Relaxed surfaces of GaAl5O9 (C2/m)

Miller indices refer to the conventional cell with roughly a = 35.7 Å, b = 2.9 Å, c = 5.6 Å, beta = 103.8°. A slab's termination, or an adsorbate's site, needn't be the most stable one. Unless it was free, the lattice is the bulk crystal's, which may come from another functional.

A (100) slab (10 Al, 2 Ga and 18 O atoms), relaxed in r2SCAN:
30
Lattice="2.9348 0 0 0 5.6478 0 0 0 29.4214" pbc="T T F"
O 0 2.956 7.047
O 0 5.504 7.021
Ga 1.467 4.234 7.275
Al 0 1.4 7.911
O 1.467 1.383 8.908
O 1.467 4.261 9.183
Al 0 4.221 10.131
Al 1.467 1.476 10.8
O 0 2.641 10.879
O 0 0.135 10.999
O 1.467 1.314 12.75
O 1.467 4.428 12.87
Al 0 5.619 12.925
Al 1.467 2.859 13.666
O 0 2.813 14.637
O 0 0.08 14.785
Al 1.467 0.034 15.755
Al 0 2.922 16.496
O 1.467 4.113 16.552
O 1.467 1.58 16.671
O 0 2.758 18.422
O 0 0.252 18.543
Al 1.467 1.417 18.621
Al 0 4.32 19.291
O 1.467 4.28 20.238
O 1.467 1.511 20.513
Al 0 1.494 21.51
Ga 1.467 4.307 22.146
O 0 3.037 22.4
O 0 5.585 22.375

A (100) slab with F added as an adsorbate (20 Al, 1 F, 4 Ga and 36 O atoms, net moment 1 μB), relaxed in r2SCAN with the first 46 atoms held:
61
Lattice="-5.8695 0 0 -2.9348 -5.6478 0 0 0 29.4214" pbc="T T F"
O -5.87 -2.691 5.797
O -2.935 -2.691 5.797
O -5.87 -0.144 5.771
O -2.935 -0.144 5.771
Ga -4.402 -1.414 6.025
Ga -1.467 -1.414 6.025
Al -5.87 -4.248 6.661
Al -2.935 -4.248 6.661
O -7.337 -4.265 7.658
O -4.402 -4.265 7.658
O -4.402 -1.386 7.933
O -1.467 -1.386 7.933
Al -5.87 -1.426 8.881
Al -2.935 -1.426 8.881
Al -7.337 -4.172 9.55
Al -4.402 -4.172 9.55
O -5.87 -3.007 9.629
O -2.935 -3.007 9.629
O -5.87 -5.512 9.749
O -2.935 -5.512 9.749
O -7.337 -4.334 11.5
O -4.402 -4.334 11.5
O -4.402 -1.219 11.62
O -1.467 -1.219 11.62
Al -5.87 -0.029 11.675
Al -2.935 -0.029 11.675
Al -4.402 -2.789 12.416
Al -1.467 -2.789 12.416
O -5.87 -2.835 13.387
O -2.935 -2.835 13.387
O -5.87 -5.568 13.535
O -2.935 -5.568 13.535
Al -7.337 -5.614 14.505
Al -4.402 -5.614 14.505
Al -5.87 -2.726 15.246
Al -2.935 -2.726 15.246
O -4.402 -1.535 15.302
O -1.467 -1.535 15.302
O -7.337 -4.068 15.421
O -4.402 -4.068 15.421
O -5.87 -2.89 17.172
O -2.935 -2.89 17.172
O -5.87 -5.396 17.293
O -2.935 -5.396 17.293
Al -7.337 -4.231 17.371
Al -4.402 -4.231 17.371
Al -5.882 -1.331 18.07
Al -2.92 -1.331 18.07
O -4.401 -1.359 18.981
O -1.466 -1.37 19.05
O -7.338 -4.114 19.233
O -4.403 -4.126 19.233
Al -5.868 -4.14 20.229
Al -2.939 -4.134 20.229
Ga -4.401 -1.332 20.895
O -5.842 -2.605 21.101
O -2.964 -2.608 21.107
O -5.842 -0.043 21.064
O -2.965 -0.042 21.068
Ga -1.47 -1.33 21.269
F -1.449 -1.266 23.07

A (100) slab with F added as an adsorbate (20 Al, 1 F, 4 Ga and 36 O atoms, net moment 1 μB), relaxed in r2SCAN with the first 46 atoms held:
61
Lattice="-5.8695 0 0 -2.9348 -5.6478 0 0 0 29.4214" pbc="T T F"
O -5.87 -2.691 5.797
O -2.935 -2.691 5.797
O -5.87 -0.144 5.771
O -2.935 -0.144 5.771
Ga -4.402 -1.414 6.025
Ga -1.467 -1.414 6.025
Al -5.87 -4.248 6.661
Al -2.935 -4.248 6.661
O -7.337 -4.265 7.658
O -4.402 -4.265 7.658
O -4.402 -1.386 7.933
O -1.467 -1.386 7.933
Al -5.87 -1.426 8.881
Al -2.935 -1.426 8.881
Al -7.337 -4.172 9.55
Al -4.402 -4.172 9.55
O -5.87 -3.007 9.629
O -2.935 -3.007 9.629
O -5.87 -5.512 9.749
O -2.935 -5.512 9.749
O -7.337 -4.334 11.5
O -4.402 -4.334 11.5
O -4.402 -1.219 11.62
O -1.467 -1.219 11.62
Al -5.87 -0.029 11.675
Al -2.935 -0.029 11.675
Al -4.402 -2.789 12.416
Al -1.467 -2.789 12.416
O -5.87 -2.835 13.387
O -2.935 -2.835 13.387
O -5.87 -5.568 13.535
O -2.935 -5.568 13.535
Al -7.337 -5.614 14.505
Al -4.402 -5.614 14.505
Al -5.87 -2.726 15.246
Al -2.935 -2.726 15.246
O -4.402 -1.535 15.302
O -1.467 -1.535 15.302
O -7.337 -4.068 15.421
O -4.402 -4.068 15.421
O -5.87 -2.89 17.172
O -2.935 -2.89 17.172
O -5.87 -5.396 17.293
O -2.935 -5.396 17.293
Al -7.337 -4.231 17.371
Al -4.402 -4.231 17.371
Al -5.888 -1.333 18.059
Al -2.919 -1.325 18.067
O -4.405 -1.36 18.988
O -1.467 -1.358 19.046
O -7.338 -4.138 19.249
O -4.399 -4.138 19.247
Al -2.934 -4.232 20.207
Al -5.87 -4.133 20.249
Ga -4.444 -1.276 20.892
O -3.028 -2.647 21.048
O -5.841 -2.588 21.09
Ga -1.457 -1.303 21.062
O -2.971 -0.052 21.069
O -5.872 -0.031 21.174
F -2.014 -1.924 22.767

A (100) slab with F added as an adsorbate (20 Al, 1 F, 4 Ga and 36 O atoms, net moment 1 μB), relaxed in r2SCAN with the first 46 atoms held:
61
Lattice="-5.8695 0 0 -2.9348 -5.6478 0 0 0 29.4214" pbc="T T F"
O -5.87 -2.691 5.797
O -2.935 -2.691 5.797
O -5.87 -0.144 5.771
O -2.935 -0.144 5.771
Ga -4.402 -1.414 6.025
Ga -1.467 -1.414 6.025
Al -5.87 -4.248 6.661
Al -2.935 -4.248 6.661
O -7.337 -4.265 7.658
O -4.402 -4.265 7.658
O -4.402 -1.386 7.933
O -1.467 -1.386 7.933
Al -5.87 -1.426 8.881
Al -2.935 -1.426 8.881
Al -7.337 -4.172 9.55
Al -4.402 -4.172 9.55
O -5.87 -3.007 9.629
O -2.935 -3.007 9.629
O -5.87 -5.512 9.749
O -2.935 -5.512 9.749
O -7.337 -4.334 11.5
O -4.402 -4.334 11.5
O -4.402 -1.219 11.62
O -1.467 -1.219 11.62
Al -5.87 -0.029 11.675
Al -2.935 -0.029 11.675
Al -4.402 -2.789 12.416
Al -1.467 -2.789 12.416
O -5.87 -2.835 13.387
O -2.935 -2.835 13.387
O -5.87 -5.568 13.535
O -2.935 -5.568 13.535
Al -7.337 -5.614 14.505
Al -4.402 -5.614 14.505
Al -5.87 -2.726 15.246
Al -2.935 -2.726 15.246
O -4.402 -1.535 15.302
O -1.467 -1.535 15.302
O -7.337 -4.068 15.421
O -4.402 -4.068 15.421
O -5.87 -2.89 17.172
O -2.935 -2.89 17.172
O -5.87 -5.396 17.293
O -2.935 -5.396 17.293
Al -7.337 -4.231 17.371
Al -4.402 -4.231 17.371
Al -5.866 -1.331 18.029
Al -2.938 -1.332 18.029
O -1.467 -1.391 18.95
O -4.402 -1.381 18.951
O -4.402 -4.136 19.239
O -7.337 -4.125 19.359
Al -5.754 -4.149 20.447
Al -3.05 -4.148 20.446
Ga -4.402 -1.417 20.861
Ga -1.467 -1.262 20.863
O -5.773 -0.137 21.043
O -3.032 -0.136 21.044
O -5.965 -2.532 21.102
O -2.839 -2.532 21.102
F -4.402 -4.171 21.737

A (100) slab (20 Al, 4 Ga and 36 O atoms), relaxed in HSE06+D4 with the first 46 atoms held:
60
Lattice="-5.8695 0 0 -2.9348 -5.6478 0 0 0 29.4214" pbc="T T F"
O -5.87 -2.691 5.797
O -2.935 -2.691 5.797
O -5.87 -0.144 5.771
O -2.935 -0.144 5.771
Ga -4.402 -1.414 6.025
Ga -1.467 -1.414 6.025
Al -5.87 -4.248 6.661
Al -2.935 -4.248 6.661
O -7.337 -4.265 7.658
O -4.402 -4.265 7.658
O -4.402 -1.386 7.933
O -1.467 -1.386 7.933
Al -5.87 -1.426 8.881
Al -2.935 -1.426 8.881
Al -7.337 -4.172 9.55
Al -4.402 -4.172 9.55
O -5.87 -3.007 9.629
O -2.935 -3.007 9.629
O -5.87 -5.512 9.749
O -2.935 -5.512 9.749
O -7.337 -4.334 11.5
O -4.402 -4.334 11.5
O -4.402 -1.219 11.62
O -1.467 -1.219 11.62
Al -5.87 -0.029 11.675
Al -2.935 -0.029 11.675
Al -4.402 -2.789 12.416
Al -1.467 -2.789 12.416
O -5.87 -2.835 13.387
O -2.935 -2.835 13.387
O -5.87 -5.568 13.535
O -2.935 -5.568 13.535
Al -7.337 -5.614 14.505
Al -4.402 -5.614 14.505
Al -5.87 -2.726 15.246
Al -2.935 -2.726 15.246
O -4.402 -1.535 15.302
O -1.467 -1.535 15.302
O -7.337 -4.068 15.421
O -4.402 -4.068 15.421
O -5.87 -2.89 17.172
O -2.935 -2.89 17.172
O -5.87 -5.396 17.293
O -2.935 -5.396 17.293
Al -7.337 -4.231 17.371
Al -4.402 -4.231 17.371
Al -5.87 -1.328 18.029
Al -2.935 -1.328 18.029
O -4.402 -1.368 18.969
O -1.467 -1.368 18.969
O -7.337 -4.136 19.254
O -4.402 -4.136 19.254
Al -5.87 -4.154 20.244
Al -2.935 -4.154 20.244
Ga -4.402 -1.34 20.869
Ga -1.467 -1.34 20.869
O -5.87 -2.607 21.126
O -2.935 -2.607 21.126
O -5.87 -0.066 21.1
O -2.935 -0.066 21.1

A (100) slab with F added as an adsorbate (20 Al, 1 F, 4 Ga and 36 O atoms, net moment 1 μB), relaxed in HSE06+D4 with the first 46 atoms held:
61
Lattice="-5.8695 0 0 -2.9348 -5.6478 0 0 0 29.4214" pbc="T T F"
O -5.87 -2.691 5.797
O -2.935 -2.691 5.797
O -5.87 -0.144 5.771
O -2.935 -0.144 5.771
Ga -4.402 -1.414 6.025
Ga -1.467 -1.414 6.025
Al -5.87 -4.248 6.661
Al -2.935 -4.248 6.661
O -7.337 -4.265 7.658
O -4.402 -4.265 7.658
O -4.402 -1.386 7.933
O -1.467 -1.386 7.933
Al -5.87 -1.426 8.881
Al -2.935 -1.426 8.881
Al -7.337 -4.172 9.55
Al -4.402 -4.172 9.55
O -5.87 -3.007 9.629
O -2.935 -3.007 9.629
O -5.87 -5.512 9.749
O -2.935 -5.512 9.749
O -7.337 -4.334 11.5
O -4.402 -4.334 11.5
O -4.402 -1.219 11.62
O -1.467 -1.219 11.62
Al -5.87 -0.029 11.675
Al -2.935 -0.029 11.675
Al -4.402 -2.789 12.416
Al -1.467 -2.789 12.416
O -5.87 -2.835 13.387
O -2.935 -2.835 13.387
O -5.87 -5.568 13.535
O -2.935 -5.568 13.535
Al -7.337 -5.614 14.505
Al -4.402 -5.614 14.505
Al -5.87 -2.726 15.246
Al -2.935 -2.726 15.246
O -4.402 -1.535 15.302
O -1.467 -1.535 15.302
O -7.337 -4.068 15.421
O -4.402 -4.068 15.421
O -5.87 -2.89 17.172
O -2.935 -2.89 17.172
O -5.87 -5.396 17.293
O -2.935 -5.396 17.293
Al -7.337 -4.231 17.371
Al -4.402 -4.231 17.371
Al -5.872 -1.331 18.014
Al -2.932 -1.331 18.014
O -4.402 -1.439 18.916
O -1.468 -1.355 18.916
O -7.337 -4.124 19.252
O -4.402 -4.105 19.359
Al -6.036 -4.133 20.503
Al -2.768 -4.133 20.503
Ga -1.468 -1.396 20.822
Ga -4.402 -1.262 20.823
O -2.842 -0.127 20.98
O -0.093 -0.127 20.979
O -5.781 -2.515 21.069
O -3.024 -2.516 21.068
F -7.337 -4.167 21.795

A (100) slab with F added as an adsorbate (20 Al, 1 F, 4 Ga and 36 O atoms, net moment 1 μB), relaxed in HSE06+D4 with the first 46 atoms held:
61
Lattice="-5.8695 0 0 -2.9348 -5.6478 0 0 0 29.4214" pbc="T T F"
O -5.87 -2.691 5.797
O -2.935 -2.691 5.797
O -5.87 -0.144 5.771
O -2.935 -0.144 5.771
Ga -4.402 -1.414 6.025
Ga -1.467 -1.414 6.025
Al -5.87 -4.248 6.661
Al -2.935 -4.248 6.661
O -7.337 -4.265 7.658
O -4.402 -4.265 7.658
O -4.402 -1.386 7.933
O -1.467 -1.386 7.933
Al -5.87 -1.426 8.881
Al -2.935 -1.426 8.881
Al -7.337 -4.172 9.55
Al -4.402 -4.172 9.55
O -5.87 -3.007 9.629
O -2.935 -3.007 9.629
O -5.87 -5.512 9.749
O -2.935 -5.512 9.749
O -7.337 -4.334 11.5
O -4.402 -4.334 11.5
O -4.402 -1.219 11.62
O -1.467 -1.219 11.62
Al -5.87 -0.029 11.675
Al -2.935 -0.029 11.675
Al -4.402 -2.789 12.416
Al -1.467 -2.789 12.416
O -5.87 -2.835 13.387
O -2.935 -2.835 13.387
O -5.87 -5.568 13.535
O -2.935 -5.568 13.535
Al -7.337 -5.614 14.505
Al -4.402 -5.614 14.505
Al -5.87 -2.726 15.246
Al -2.935 -2.726 15.246
O -4.402 -1.535 15.302
O -1.467 -1.535 15.302
O -7.337 -4.068 15.421
O -4.402 -4.068 15.421
O -5.87 -2.89 17.172
O -2.935 -2.89 17.172
O -5.87 -5.396 17.293
O -2.935 -5.396 17.293
Al -7.337 -4.231 17.371
Al -4.402 -4.231 17.371
Al -5.887 -1.333 18.037
Al -2.921 -1.324 18.044
O -4.405 -1.359 18.957
O -1.467 -1.359 19.014
O -7.338 -4.136 19.233
O -4.399 -4.135 19.229
Al -2.935 -4.228 20.177
Al -5.867 -4.132 20.22
Ga -4.445 -1.273 20.848
O -5.84 -2.582 21.048
O -3.031 -2.643 21.012
Ga -1.453 -1.298 20.999
O -2.967 -0.054 21.032
O -5.873 -0.031 21.132
F -2.046 -1.986 22.688
